Relaxed surfaces of SnO2 (P42/mnm)

Miller indices refer to the conventional cell with roughly a = 4.7 Å, c = 3.2 Å. A slab's termination, or an adsorbate's site, needn't be the most stable one. Unless it was free, the lattice is the bulk crystal's, which may come from another functional.

A (110) slab (12 O and 6 Sn atoms), relaxed in r2SCAN+rVV10:
18
Lattice="3.1985 0 0 0 6.7104 0 0 0 23.5972" pbc="T T F"
O 0 0 7.126
Sn 1.599 0 8.296
O 1.599 2.111 8.278
O 1.599 4.6 8.278
Sn 0 3.355 8.511
O 0 0 9.746
O 0 3.355 10.499
Sn 0 0 11.799
O 1.599 1.332 11.799
Sn 1.599 3.355 11.799
O 1.599 5.379 11.799
O 0 3.355 13.098
O 0 0 13.851
Sn 0 3.355 15.087
Sn 1.599 0 15.301
O 1.599 2.111 15.319
O 1.599 4.6 15.319
O 0 0 16.471

A (110) slab with CO added as an adsorbate (1 C, 25 O and 12 Sn atoms), relaxed in r2SCAN+rVV10 with the first 22 atoms held:
38
Lattice="6.3971 0 0 0 6.7104 0 0 0 23.5972" pbc="T T F"
O 0 0 5.876
O 3.199 0 5.876
Sn 1.599 0 7.046
Sn 4.798 0 7.046
O 1.599 2.111 7.028
O 4.798 2.111 7.028
O 1.599 4.6 7.028
O 4.798 4.6 7.028
Sn 0 3.355 7.261
Sn 3.199 3.355 7.261
O 0 0 8.496
O 3.199 0 8.496
O 0 3.355 9.249
O 3.199 3.355 9.249
Sn 0 0 10.549
Sn 3.199 0 10.549
O 1.599 1.332 10.549
O 4.798 1.332 10.549
Sn 1.599 3.355 10.549
Sn 4.798 3.355 10.549
O 1.599 5.379 10.549
O 4.798 5.379 10.549
O 3.199 3.231 11.793
O 0 3.33 11.887
O 3.199 0.184 12.564
O 0 0.069 12.671
O 1.73 4.651 13.705
O 4.667 4.651 13.705
Sn 3.199 3.276 13.769
Sn 0 3.506 13.971
Sn 1.656 6.708 13.958
Sn 4.741 6.708 13.958
O 1.563 2.099 14.168
O 4.834 2.099 14.168
O 3.199 6.663 15.201
O 0 6.223 15.255
C 0 4.846 15.813
O 6.395 4.71 16.979

A (110) slab with CO added as an adsorbate (1 C, 25 O and 12 Sn atoms), relaxed in r2SCAN+rVV10 with the first 22 atoms held:
38
Lattice="6.3971 0 0 0 6.7104 0 0 0 23.5972" pbc="T T F"
O 0 0 5.876
O 3.199 0 5.876
Sn 1.599 0 7.046
Sn 4.798 0 7.046
O 1.599 2.111 7.028
O 4.798 2.111 7.028
O 1.599 4.6 7.028
O 4.798 4.6 7.028
Sn 0 3.355 7.261
Sn 3.199 3.355 7.261
O 0 0 8.496
O 3.199 0 8.496
O 0 3.355 9.249
O 3.199 3.355 9.249
Sn 0 0 10.549
Sn 3.199 0 10.549
O 1.599 1.332 10.549
O 4.798 1.332 10.549
Sn 1.599 3.355 10.549
Sn 4.798 3.355 10.549
O 1.599 5.379 10.549
O 4.798 5.379 10.549
O 3.199 3.397 11.827
O 0 3.37 11.864
O 0 6.685 12.607
O 3.199 6.651 12.599
Sn 3.199 3.411 13.802
Sn 0 3.32 13.88
Sn 1.606 0.014 14.035
Sn 4.791 0.014 14.035
O 1.646 2.112 13.951
O 4.751 2.113 13.951
O 1.582 4.612 14.13
O 4.815 4.612 14.13
O 3.199 0.029 15.226
O 0 0.178 15.22
C 0.004 2.752 16.29
O 0.01 2.499 17.382

A (110) slab (24 O and 12 Sn atoms), relaxed in HSE06+D4 with the first 22 atoms held:
36
Lattice="6.3971 0 0 0 6.7104 0 0 0 23.5972" pbc="T T F"
O 0 0 5.876
O 3.199 0 5.876
Sn 1.599 0 7.046
Sn 4.798 0 7.046
O 1.599 2.111 7.028
O 4.798 2.111 7.028
O 1.599 4.6 7.028
O 4.798 4.6 7.028
Sn 0 3.355 7.261
Sn 3.199 3.355 7.261
O 0 0 8.496
O 3.199 0 8.496
O 0 3.355 9.249
O 3.199 3.355 9.249
Sn 0 0 10.549
Sn 3.199 0 10.549
O 1.599 1.332 10.549
O 4.798 1.332 10.549
Sn 1.599 3.355 10.549
Sn 4.798 3.355 10.549
O 1.599 5.379 10.549
O 4.798 5.379 10.549
O 0 3.355 11.836
O 3.199 3.355 11.836
O 0 0 12.589
O 3.199 0 12.589
Sn 0 3.355 13.814
Sn 3.199 3.355 13.814
Sn 1.599 0 14.033
Sn 4.798 0 14.033
O 1.599 2.118 14.044
O 4.798 2.118 14.044
O 1.599 4.593 14.044
O 4.798 4.593 14.044
O 0 0 15.188
O 3.199 0 15.188

A (110) slab with CO added as an adsorbate (1 C, 25 O and 12 Sn atoms), relaxed in HSE06+D4 with the first 22 atoms held:
38
Lattice="6.3971 0 0 0 6.7104 0 0 0 23.5972" pbc="T T F"
O 0 0 5.876
O 3.199 0 5.876
Sn 1.599 0 7.046
Sn 4.798 0 7.046
O 1.599 2.111 7.028
O 4.798 2.111 7.028
O 1.599 4.6 7.028
O 4.798 4.6 7.028
Sn 0 3.355 7.261
Sn 3.199 3.355 7.261
O 0 0 8.496
O 3.199 0 8.496
O 0 3.355 9.249
O 3.199 3.355 9.249
Sn 0 0 10.549
Sn 3.199 0 10.549
O 1.599 1.332 10.549
O 4.798 1.332 10.549
Sn 1.599 3.355 10.549
Sn 4.798 3.355 10.549
O 1.599 5.379 10.549
O 4.798 5.379 10.549
O 3.199 3.335 11.819
O 0 3.348 11.851
O 0 0.015 12.593
O 3.199 0.03 12.587
Sn 3.198 3.333 13.785
Sn 0 3.373 13.85
O 1.627 4.599 13.981
O 4.77 4.599 13.981
Sn 1.604 6.707 14.02
Sn 4.793 6.707 14.02
O 1.598 2.112 14.069
O 4.798 2.112 14.069
O 0 6.629 15.192
O 3.198 6.699 15.194
C 0.002 3.746 16.343
O 0.002 3.974 17.435

A (110) slab with CO added as an adsorbate (1 C, 25 O and 12 Sn atoms), relaxed in HSE06+D4 with the first 22 atoms held:
38
Lattice="6.3971 0 0 0 6.7104 0 0 0 23.5972" pbc="T T F"
O 0 0 5.876
O 3.199 0 5.876
Sn 1.599 0 7.046
Sn 4.798 0 7.046
O 1.599 2.111 7.028
O 4.798 2.111 7.028
O 1.599 4.6 7.028
O 4.798 4.6 7.028
Sn 0 3.355 7.261
Sn 3.199 3.355 7.261
O 0 0 8.496
O 3.199 0 8.496
O 0 3.355 9.249
O 3.199 3.355 9.249
Sn 0 0 10.549
Sn 3.199 0 10.549
O 1.599 1.332 10.549
O 4.798 1.332 10.549
Sn 1.599 3.355 10.549
Sn 4.798 3.355 10.549
O 1.599 5.379 10.549
O 4.798 5.379 10.549
O 3.199 3.232 11.78
O 0 3.335 11.877
O 3.198 0.169 12.549
O 0 0.064 12.664
Sn 3.198 3.273 13.747
O 1.736 4.644 13.698
O 4.661 4.644 13.698
Sn 1.659 6.7 13.934
Sn 4.738 6.7 13.934
Sn 0 3.499 13.954
O 1.567 2.095 14.13
O 4.83 2.095 14.13
O 0 6.193 15.224
O 3.198 6.673 15.165
C 0 4.848 15.766
O 0 4.691 16.928
